Relaxed surfaces of KSc3Zr2S6 (R-3m)

Miller indices refer to the conventional cell with roughly a = 3.6 Å, c = 59.6 Å. A slab's termination, or an adsorbate's site, needn't be the most stable one. Unless it was free, the lattice is the bulk crystal's, which may come from another functional.

A (10-14) slab (8 K, 48 S, 24 Sc and 16 Zr atoms), relaxed in r2SCAN with the first 40 atoms held:
96
Lattice="3.644 0 0 0 41.5489 0 0 0 28.8663" pbc="T T F"
S 1.822 9.898 12.179
Zr 0 14.862 12.227
S 1.822 30.672 12.179
Zr 0 35.636 12.227
S 1.822 19.627 12.315
S 1.822 40.402 12.315
K 0 1.278 12.888
Sc 0 11.666 12.888
K 0 22.053 12.888
Sc 0 32.44 12.888
S 1.822 3.704 13.461
Zr 0 8.469 13.549
S 1.822 24.478 13.461
Zr 0 29.244 13.549
S 1.822 13.433 13.597
S 1.822 34.208 13.597
S 0 16.866 13.961
S 0 37.641 13.961
Sc 0 5.297 14.205
Sc 0 26.072 14.205
Sc 1.822 18.673 14.661
Sc 1.822 39.447 14.661
S 1.822 7.104 14.906
S 1.822 27.879 14.906
S 0 10.537 15.27
Zr 1.822 15.501 15.317
S 0 31.311 15.27
Zr 1.822 36.276 15.317
S 0 20.267 15.406
S 0 41.041 15.406
K 1.822 1.918 15.978
Sc 1.822 12.305 15.978
K 1.822 22.692 15.978
Sc 1.822 33.079 15.978
S 0 4.343 16.551
Zr 1.822 9.108 16.639
S 0 25.117 16.551
Zr 1.822 29.883 16.639
S 0 14.073 16.687
S 0 34.847 16.687
S 0 15.389 7.986
S 0 36.163 7.986
Sc 1.822 17.146 8.605
Sc 1.822 37.921 8.605
S 0 18.864 8.989
S 0 39.638 8.989
K 1.822 0.643 9.311
S 0 9.14 9.257
K 1.822 21.417 9.311
S 0 29.915 9.257
Zr 1.822 14.232 9.549
Zr 1.822 35.006 9.549
Sc 1.822 10.885 9.838
Sc 1.822 31.659 9.838
S 0 3.073 10.153
S 0 23.848 10.153
S 0 12.687 10.557
S 0 33.461 10.557
Zr 1.822 7.873 10.743
Zr 1.822 28.648 10.743
S 1.822 16.298 10.998
S 1.822 37.072 10.998
Sc 1.822 4.489 11.067
Sc 1.822 25.263 11.067
Sc 0 18.097 11.503
Sc 0 38.871 11.503
S 0 6.369 11.839
S 0 27.143 11.839
S 1.822 17.602 17.027
S 1.822 38.376 17.027
Sc 1.822 5.873 17.364
Sc 1.822 26.648 17.364
Sc 0 19.482 17.8
Sc 0 40.256 17.8
S 0 7.673 17.868
S 0 28.447 17.868
Zr 0 16.097 18.123
Zr 0 36.871 18.123
S 1.822 11.284 18.31
S 1.822 32.058 18.31
S 1.822 0.123 18.713
S 1.822 20.897 18.713
Sc 0 13.085 19.028
Sc 0 33.86 19.028
Zr 0 9.739 19.318
Zr 0 30.513 19.318
K 0 2.553 19.555
S 1.822 14.83 19.609
K 0 23.328 19.555
S 1.822 35.604 19.609
S 1.822 5.107 19.877
S 1.822 25.881 19.877
Sc 0 6.824 20.262
Sc 0 27.598 20.262
S 1.822 8.582 20.88
S 1.822 29.356 20.88

A (0001) slab (4 K, 24 S, 12 Sc and 8 Zr atoms, net moment 1 μB), relaxed in r2SCAN with the first 38 atoms held:
48
Lattice="3.644 0 0 0 6.3115 0 0 0 56.2478" pbc="T T F"
S 0 0 13.076
S 1.822 3.156 13.076
Zr 1.822 1.052 14.688
Zr 0 4.208 14.688
S 0 2.104 16.364
S 1.822 5.26 16.364
Sc 1.822 1.052 17.952
Sc 0 4.208 17.952
S 0 0 19.54
S 1.822 3.156 19.54
Zr 1.822 1.052 21.216
Zr 0 4.208 21.216
S 0 2.104 22.828
S 1.822 5.26 22.828
Sc 1.822 1.052 24.455
Sc 0 4.208 24.455
S 0 0 25.865
S 1.822 3.156 25.865
K 0 2.104 28.124
K 1.822 5.26 28.124
S 1.822 1.052 30.383
S 0 4.208 30.383
Sc 0 0 31.793
Sc 1.822 3.156 31.793
S 0 2.104 33.42
S 1.822 5.26 33.42
Zr 0 0 35.032
Zr 1.822 3.156 35.032
S 1.822 1.052 36.708
S 0 4.208 36.708
Sc 0 0 38.296
Sc 1.822 3.156 38.296
S 0 2.104 39.884
S 1.822 5.26 39.884
Zr 0 0 41.56
Zr 1.822 3.156 41.56
S 1.822 1.052 43.171
S 0 4.208 43.171
K 0 6.304 7.899
S 0 2.114 10.058
S 1.822 5.252 10.055
Sc 1.822 1.066 11.421
Sc 0 4.196 11.431
Sc 0 0.012 44.817
Sc 1.822 3.142 44.827
S 0 2.093 46.19
S 1.822 5.267 46.192
K 0 4.215 48.348

A (10-11) slab (8 K, 48 S, 24 Sc and 16 Zr atoms), relaxed in r2SCAN with the first 36 atoms held:
96
Lattice="3.644 0 0 0 40.7421 0 0 0 27.8927" pbc="T T F"
S 0 2.473 11.865
S 1.822 22.845 11.865
Sc 1.822 16.924 12.172
Sc 0 37.295 12.172
Zr 1.822 13.69 12.339
Zr 0 34.061 12.339
Sc 1.822 10.43 12.507
Sc 0 30.801 12.507
Zr 1.822 7.17 12.676
Zr 0 27.541 12.676
Sc 1.822 3.936 12.843
Sc 0 24.307 12.843
S 0 18.386 13.149
S 1.822 38.758 13.149
S 0 12.07 13.476
S 1.822 32.441 13.476
S 0 5.615 13.81
S 1.822 25.986 13.81
K 0 0.326 14.083
K 1.822 20.697 14.083
S 1.822 15.408 14.357
S 0 35.779 14.357
S 1.822 8.953 14.69
S 0 29.324 14.69
S 1.822 2.636 15.017
S 0 23.007 15.017
Sc 0 17.087 15.323
Sc 1.822 37.458 15.323
Zr 0 13.853 15.49
Zr 1.822 34.224 15.49
Sc 0 10.593 15.659
Sc 1.822 30.964 15.659
Zr 0 7.333 15.827
Zr 1.822 27.704 15.827
Sc 0 4.099 15.995
Sc 1.822 24.47 15.995
K 0 0.334 7.225
K 1.822 20.705 7.225
S 1.822 14.868 8.225
S 0 35.239 8.225
S 1.822 2.426 8.46
S 0 22.797 8.46
S 1.822 8.507 8.612
S 0 28.878 8.612
Sc 0 16.521 9.093
Sc 1.822 36.892 9.093
Sc 0 10.128 9.454
Sc 1.822 30.5 9.454
Sc 0 3.667 9.645
Zr 0 13.469 9.571
Sc 1.822 24.038 9.645
Zr 1.822 33.84 9.571
S 1.822 18.19 9.689
S 0 38.561 9.689
Zr 0 7.048 9.916
Zr 1.822 27.419 9.916
S 1.822 11.811 10.385
S 0 32.182 10.385
K 1.822 0.143 10.743
S 1.822 5.361 10.677
K 0 20.514 10.743
S 0 25.732 10.677
S 0 15.284 11.316
S 1.822 35.655 11.316
S 0 8.818 11.699
S 1.822 29.189 11.699
S 1.822 18.587 16.358
S 0 38.958 16.358
S 1.822 12.196 16.451
S 0 32.567 16.451
S 1.822 5.763 16.837
S 0 26.134 16.837
S 0 15.607 17.499
S 1.822 35.978 17.499
S 0 9.209 17.761
S 1.822 29.58 17.761
K 1.822 0.46 17.959
K 0 20.831 17.959
Zr 1.822 13.896 18.237
Zr 0 34.267 18.237
S 0 2.983 18.382
S 1.822 23.354 18.382
Sc 1.822 17.369 18.537
Sc 0 37.74 18.537
Zr 1.822 7.576 18.606
Zr 0 27.947 18.606
Sc 1.822 10.843 18.714
Sc 0 31.214 18.714
Sc 1.822 4.566 19.081
Sc 0 24.937 19.081
S 0 12.475 19.551
S 1.822 32.846 19.551
S 0 18.313 19.788
S 1.822 38.684 19.788
S 0 6.211 19.969
S 1.822 26.582 19.969

A (01-12) slab (8 K, 48 S, 24 Sc and 16 Zr atoms), relaxed in r2SCAN with the first 40 atoms held:
96
Lattice="3.644 0 0 0 40.9048 0 0 0 28.6976" pbc="T T F"
Sc 0 3.433 12.11
Sc 0 23.885 12.11
S 1.822 14.86 12.235
S 1.822 35.312 12.235
Zr 0 6.655 12.444
Zr 0 27.107 12.444
Sc 0 9.902 12.779
K 1.822 20.128 12.779
Sc 0 30.354 12.779
K 1.822 40.58 12.779
Zr 0 13.148 13.115
Zr 0 33.601 13.115
S 1.822 4.944 13.324
S 1.822 25.396 13.324
Sc 0 16.37 13.448
Sc 0 36.822 13.448
S 1.822 11.373 13.989
S 1.822 31.825 13.989
S 0 1.814 14.058
S 0 22.267 14.058
S 1.822 17.664 14.64
S 1.822 38.117 14.64
S 0 8.106 14.709
S 0 28.558 14.709
Sc 1.822 3.108 15.249
Sc 1.822 23.561 15.249
S 0 14.535 15.374
S 0 34.987 15.374
Zr 1.822 6.33 15.583
Zr 1.822 26.783 15.583
Sc 1.822 9.577 15.918
K 0 19.803 15.918
Sc 1.822 30.029 15.918
K 0 40.256 15.918
Zr 1.822 12.824 16.254
Zr 1.822 33.276 16.254
S 0 4.619 16.463
S 0 25.071 16.463
Sc 1.822 16.045 16.587
Sc 1.822 36.498 16.587
S 0 2.832 7.54
S 0 23.285 7.54
S 0 8.639 8.644
S 0 29.092 8.644
Sc 1.822 3.657 8.896
Sc 1.822 24.109 8.896
K 0 0.23 9.113
K 0 20.683 9.113
S 0 14.965 9.174
S 0 35.418 9.174
Zr 1.822 7.03 9.72
Sc 1.822 10.129 9.716
Zr 1.822 27.482 9.72
Sc 1.822 30.581 9.716
S 0 5.225 10.194
Zr 1.822 13.343 10.243
S 0 25.677 10.194
Zr 1.822 33.796 10.243
Sc 1.822 16.449 10.322
Sc 1.822 36.901 10.322
S 1.822 2.091 10.853
S 0 11.611 10.91
S 1.822 22.544 10.853
S 0 32.063 10.91
S 0 18.024 11.163
S 0 38.477 11.163
S 1.822 8.438 11.748
S 1.822 28.891 11.748
S 0 11.04 16.949
S 0 31.492 16.949
S 1.822 1.454 17.535
S 1.822 21.906 17.535
S 1.822 7.868 17.787
S 0 17.387 17.845
S 1.822 28.32 17.787
S 0 37.84 17.845
Sc 0 3.03 18.375
Sc 0 23.482 18.375
Zr 0 6.135 18.454
S 1.822 14.254 18.504
Zr 0 26.588 18.454
S 1.822 34.706 18.504
Sc 0 9.349 18.982
Zr 0 12.448 18.977
Sc 0 29.802 18.982
Zr 0 32.901 18.977
S 1.822 4.513 19.523
S 1.822 24.965 19.523
K 1.822 19.248 19.585
K 1.822 39.701 19.585
Sc 0 15.822 19.801
Sc 0 36.274 19.801
S 1.822 10.839 20.053
S 1.822 31.292 20.053
S 1.822 16.646 21.158
S 1.822 37.099 21.158

A (01-15) slab (8 K, 48 S, 24 Sc and 16 Zr atoms, net moment 4.6 μB), relaxed in r2SCAN with the first 34 atoms held:
96
Lattice="3.644 0 0 0 42.0256 0 0 0 27.7812" pbc="T T F"
Sc 0 3.026 12.263
S 0 11.385 12.251
Sc 1.822 24.038 12.263
S 1.822 32.398 12.251
K 0 20.223 12.363
K 1.822 41.236 12.363
S 1.822 8.048 12.475
Sc 1.822 16.407 12.463
S 0 29.06 12.475
Sc 0 37.42 12.463
Zr 0 6.161 13.074
Zr 1.822 27.174 13.074
S 1.822 4.338 13.689
S 0 25.351 13.689
S 0 17.509 13.834
S 1.822 38.522 13.834
S 0 1.134 13.947
Sc 0 9.322 13.891
S 1.822 22.147 13.947
Sc 1.822 30.334 13.891
S 1.822 14.305 14.093
S 0 35.318 14.093
Zr 0 12.482 14.708
Zr 1.822 33.494 14.708
Sc 1.822 2.236 15.318
S 1.822 10.595 15.306
Sc 0 23.248 15.318
S 0 31.608 15.306
K 1.822 19.433 15.418
K 0 40.446 15.418
S 0 7.258 15.53
Sc 0 15.618 15.518
S 1.822 28.27 15.53
Sc 1.822 36.63 15.518
S 1.822 24.066 7.632
S 0 3.092 7.656
Sc 1.822 31.599 7.973
S 1.822 15.616 8.064
S 0 36.641 8.077
K 0 0.3 8.839
K 1.822 21.299 8.85
Zr 0 13.849 8.984
Zr 1.822 34.872 8.955
Sc 1.822 3.719 9.113
S 1.822 12.047 9.135
Sc 0 24.73 9.07
S 0 33.003 9.133
Sc 0 16.891 9.408
Sc 1.822 37.932 9.426
S 0 8.643 9.54
S 1.822 29.655 9.528
Zr 1.822 6.913 10.319
Zr 0 27.856 10.345
S 1.822 18.347 10.463
S 0 39.375 10.464
S 0 5.064 10.66
Sc 1.822 10.063 10.697
S 1.822 26.053 10.653
S 1.822 1.877 10.827
S 0 22.897 10.829
Sc 0 31.058 10.847
S 1.822 36.097 11.147
S 0 15.086 11.152
Zr 1.822 13.242 11.5
Zr 0 34.254 11.478
Zr 1.822 5.402 16.303
Zr 0 26.414 16.281
S 0 3.559 16.634
S 1.822 24.569 16.629
Sc 1.822 8.598 16.934
S 1.822 16.759 16.952
S 0 37.779 16.955
S 0 13.603 17.128
Sc 0 29.593 17.084
S 1.822 34.591 17.121
S 1.822 0.281 17.318
S 0 21.309 17.319
Zr 1.822 11.8 17.437
Zr 0 32.743 17.462
S 1.822 31.013 18.241
S 0 10.001 18.253
Sc 0 1.724 18.356
Sc 1.822 22.765 18.373
S 1.822 6.653 18.648
S 0 27.609 18.646
Sc 1.822 14.925 18.712
Sc 0 35.937 18.668
Zr 0 4.784 18.827
Zr 1.822 25.807 18.798
K 0 18.357 18.931
K 1.822 39.356 18.942
S 1.822 3.015 19.705
S 0 24.04 19.718
Sc 0 8.056 19.809
S 0 15.59 20.149
S 1.822 36.564 20.125

A (10-17) slab (8 K, 48 S, 24 Sc and 16 Zr atoms), relaxed in r2SCAN with the first 46 atoms held:
96
Lattice="3.644 0 0 0 43.271 0 0 0 29.7591" pbc="T T F"
S 1.822 4.63 12.132
S 0 26.266 12.132
Zr 1.822 16.572 12.285
Zr 0 38.207 12.285
Sc 0 6.314 12.642
Sc 1.822 27.949 12.642
S 0 11.652 12.947
S 1.822 33.287 12.947
S 1.822 8.202 13.077
S 0 29.838 13.077
Sc 1.822 13.503 13.396
Sc 0 35.138 13.396
S 1.822 18.803 13.715
S 0 40.439 13.715
S 0 15.354 13.845
S 1.822 36.989 13.845
Sc 0 20.692 14.15
Sc 1.822 42.327 14.15
Zr 1.822 10.434 14.507
Zr 0 32.069 14.507
S 0 0.74 14.659
S 1.822 22.375 14.659
K 1.822 3.222 14.88
K 0 24.858 14.88
S 0 5.704 15.1
S 1.822 27.34 15.1
Zr 0 17.646 15.252
Zr 1.822 39.281 15.252
Sc 1.822 7.388 15.609
Sc 0 29.024 15.609
S 1.822 12.726 15.914
S 0 34.361 15.914
S 0 9.276 16.044
S 1.822 30.912 16.044
Sc 0 14.577 16.363
Sc 1.822 36.212 16.363
S 0 19.877 16.682
S 1.822 41.513 16.682
S 1.822 16.428 16.812
S 0 38.063 16.812
Sc 0 0.13 17.117
Sc 1.822 21.766 17.117
Zr 0 11.508 17.474
Zr 1.822 33.143 17.474
S 1.822 1.814 17.627
S 0 23.449 17.627
S 0 38.13 8.013
K 1.822 1.013 8.398
Sc 1.822 39.96 8.368
S 0 41.712 8.483
S 0 3.549 8.902
Zr 1.822 8.449 9.016
Sc 1.822 5.07 9.649
Zr 1.822 37.213 9.724
S 1.822 10.777 9.959
S 0 7.012 10.105
S 0 32.171 10.108
Sc 1.822 33.974 10.48
Sc 0 12.546 10.603
S 0 17.668 10.756
S 1.822 14.27 10.91
S 1.822 39.473 10.865
S 0 35.837 10.952
Sc 0 41.337 11.089
Zr 0 9.362 11.319
Sc 1.822 19.453 11.278
S 0 21.186 11.535
K 1.822 23.78 11.516
S 1.822 42.986 11.617
Zr 1.822 31.123 11.741
K 0 2.156 11.758
K 1.822 25.924 18
Zr 0 40.228 18.019
S 0 28.365 18.142
K 0 4.299 18.243
S 1.822 6.894 18.224
Zr 1.822 18.718 18.44
Sc 0 8.627 18.481
Sc 1.822 30.013 18.67
S 0 13.809 18.849
S 1.822 35.513 18.807
S 0 31.877 18.894
S 1.822 10.412 19.003
Sc 1.822 15.533 19.156
Sc 0 37.376 19.279
S 1.822 21.068 19.655
S 1.822 39.179 19.651
S 0 17.303 19.8
Zr 0 34.137 20.035
Sc 0 23.01 20.11
Zr 0 19.63 20.743
S 1.822 24.531 20.857
S 1.822 29.64 21.277
K 0 27.067 21.361
Sc 0 31.392 21.391
S 1.822 33.221 21.746

A (1 0 -1 10) slab (8 K, 48 S, 24 Sc and 16 Zr atoms), relaxed in r2SCAN with the first 44 atoms held:
96
Lattice="3.644 0 0 0 45.8051 0 0 0 26.5777" pbc="T T F"
S 0 3.992 11.517
S 0 26.895 11.517
Sc 1.822 5.921 11.704
S 1.822 19.704 11.682
Sc 1.822 28.823 11.704
S 1.822 42.606 11.682
S 0 12.636 11.784
S 0 35.539 11.784
K 1.822 10.146 11.887
Sc 0 21.597 11.887
K 1.822 33.049 11.887
Sc 0 44.5 11.887
S 0 7.656 11.99
S 0 30.559 11.99
S 1.822 0.588 12.092
Sc 1.822 14.371 12.071
S 1.822 23.491 12.092
Sc 1.822 37.274 12.071
S 0 16.3 12.258
S 0 39.203 12.258
Zr 1.822 3.044 13.191
Zr 1.822 25.946 13.191
Zr 0 18.698 13.386
Zr 0 41.601 13.386
S 1.822 5.442 14.32
S 1.822 28.344 14.32
Sc 0 7.37 14.507
S 0 21.153 14.485
Sc 0 30.273 14.507
S 0 44.056 14.485
S 1.822 14.086 14.587
S 1.822 36.988 14.587
Sc 1.822 0.144 14.69
K 0 11.596 14.69
Sc 1.822 23.047 14.69
K 0 34.498 14.69
S 1.822 9.106 14.794
S 1.822 32.008 14.794
S 0 2.038 14.896
Sc 0 15.821 14.874
S 0 24.94 14.896
Sc 0 38.723 14.874
S 1.822 17.75 15.061
S 1.822 40.652 15.061
Zr 0 16.028 8.198
Zr 0 38.93 8.198
K 0 8.567 8.649
K 0 31.47 8.649
S 1.822 2.467 8.79
S 1.822 11.13 8.777
S 0 18.458 8.826
S 1.822 25.37 8.79
S 1.822 34.033 8.777
S 0 41.36 8.826
Sc 0 4.3 9.025
S 1.822 6.053 9.036
Sc 0 27.202 9.025
S 1.822 28.956 9.036
Sc 1.822 20.3 9.246
Sc 1.822 43.203 9.246
Sc 0 12.739 9.282
S 0 22.048 9.348
Sc 0 35.641 9.282
S 0 44.95 9.348
S 1.822 14.732 9.46
S 1.822 37.635 9.46
Zr 1.822 17.225 10.355
Zr 1.822 40.127 10.355
Zr 0 1.617 10.504
Zr 0 24.519 10.504
Zr 1.822 20.125 16.073
Zr 1.822 43.027 16.073
Zr 0 4.517 16.222
Zr 0 27.419 16.222
S 0 7.009 17.118
S 0 29.912 17.118
S 1.822 22.597 17.229
S 1.822 45.499 17.229
Sc 0 1.442 17.332
Sc 1.822 9.003 17.296
Sc 0 24.344 17.332
Sc 1.822 31.906 17.296
S 0 15.689 17.542
S 0 38.591 17.542
Sc 1.822 17.442 17.553
Sc 1.822 40.345 17.553
S 1.822 3.284 17.752
S 0 10.611 17.8
S 0 19.275 17.788
S 1.822 26.187 17.752
S 0 33.514 17.8
S 0 42.177 17.788
K 1.822 13.174 17.929
K 1.822 36.077 17.929
Zr 1.822 5.714 18.38
Zr 1.822 28.617 18.38
